Relaxed surfaces of YRu2B2 (Fddd)

Miller indices refer to the conventional cell with roughly a = 6.4 Å, b = 8.9 Å, c = 9.9 Å. A slab's termination, or an adsorbate's site, needn't be the most stable one. Unless it was free, the lattice is the bulk crystal's, which may come from another functional.

A (111) slab (12 B, 12 Ru and 6 Y atoms), relaxed in r2SCAN:
30
Lattice="5.5449 0 0 -1.9707 5.5242 0 0 0 28.1021" pbc="T T F"
Y 4.279 1.082 7.866
B 2.831 3.363 8.098
Ru 1.457 1.883 8.244
B 2.108 0.276 9.239
Ru -1.218 4.158 9.198
Ru 1.546 4.313 9.415
B 0.104 2.686 9.662
Ru 0.578 0.909 10.646
B 2.948 4.726 10.84
Y 3.363 1.982 11.162
Y 0.587 4.07 12.286
B 1.149 1.111 12.597
Ru 3.351 4.974 12.836
B 3.914 3.242 13.744
Ru 2.551 1.58 14.003
Ru -0.213 1.818 14.099
B 3.969 0.156 14.358
Ru 2.561 3.948 15.266
B 1.189 2.287 15.505
Y -0.22 4.852 15.816
Y 4.52 1.416 16.94
B 2.964 4.196 17.263
Ru 1.76 2.489 17.456
B 2.233 0.712 18.44
Ru -1.179 4.609 18.687
B 0.23 3.122 18.863
Ru 1.586 4.764 18.904
Ru 0.881 1.515 19.858
B 5.052 0.035 20.004
Y 3.604 2.316 20.236

A (110) slab (16 B, 16 Ru and 8 Y atoms), relaxed in r2SCAN:
40
Lattice="5.5449 0 0 0 9.6898 0 0 0 25.2697" pbc="T T F"
B 1.954 1.36 8.019
B 4.727 8.33 8.019
Ru 3.409 0.108 8.644
Y 3.421 3.547 8.626
Y 0.648 6.142 8.626
Ru 0.637 9.582 8.644
Ru 0.608 2.666 8.74
Ru 3.38 7.023 8.74
B 4.802 1.216 9.639
B 2.03 8.474 9.639
B 1.291 3.581 10.378
B 4.063 6.109 10.378
Y 2.51 1.157 11.24
Y 5.282 8.533 11.24
Ru 5.247 2.366 11.301
Ru 2.82 4.663 11.253
Ru 0.048 5.027 11.253
Ru 2.475 7.324 11.301
B 4.153 3.738 12.448
B 1.38 5.952 12.448
B 0.156 1.107 12.822
B 2.929 8.583 12.822
Ru 1.488 0.182 14.017
Ru 4.606 2.479 13.969
Y 1.799 3.688 14.03
Y 4.571 6.002 14.03
Ru 1.834 7.211 13.969
Ru 4.261 9.507 14.017
B 3.018 1.264 14.892
B 0.245 8.426 14.892
B 5.051 3.629 15.63
B 2.279 6.061 15.63
Ru 3.701 2.179 16.53
Ru 0.928 7.511 16.53
Y 0.888 1.297 16.644
Ru 0.899 4.737 16.625
Ru 3.672 4.953 16.625
Y 3.66 8.392 16.644
B 2.354 3.485 17.251
B 5.127 6.205 17.251

A (101) slab (16 B, 16 Ru and 8 Y atoms), relaxed in r2SCAN:
40
Lattice="5.8652 0 0 0 8.9037 0 0 0 25.0051" pbc="T T F"
Ru 4.187 0.995 7.6
Ru 1.254 7.909 7.6
B 2.407 0.574 8.407
B 5.339 8.33 8.407
B 5.001 2.56 8.535
B 2.069 6.344 8.535
Y 2.428 3.241 8.672
Y 5.361 5.662 8.672
Ru 0.563 1.148 9.138
Ru 3.496 7.756 9.138
Ru 5.366 3.394 10.356
Ru 2.434 5.51 10.356
Y 3.65 1.081 11.095
B 0.692 1.721 11.101
B 3.625 7.182 11.101
Y 0.717 7.823 11.095
B 3.568 3.842 11.204
B 0.635 5.061 11.204
Ru 1.727 3.365 11.934
Ru 4.66 5.539 11.934
Ru 0.688 1.087 13.072
Ru 3.62 7.817 13.072
B 4.712 0.609 13.801
B 1.78 8.294 13.801
B 1.723 2.73 13.904
Y 4.63 3.371 13.91
Y 1.698 5.533 13.91
B 4.655 6.173 13.904
Ru 2.914 1.058 14.649
Ru 5.846 7.845 14.649
Ru 1.852 3.304 15.867
Ru 4.785 5.6 15.867
Y 5.852 1.211 16.333
Y 2.919 7.693 16.333
B 3.279 1.892 16.47
B 0.346 7.012 16.47
B 0.008 3.878 16.598
B 2.941 5.025 16.598
Ru 4.093 3.457 17.405
Ru 1.161 5.447 17.405
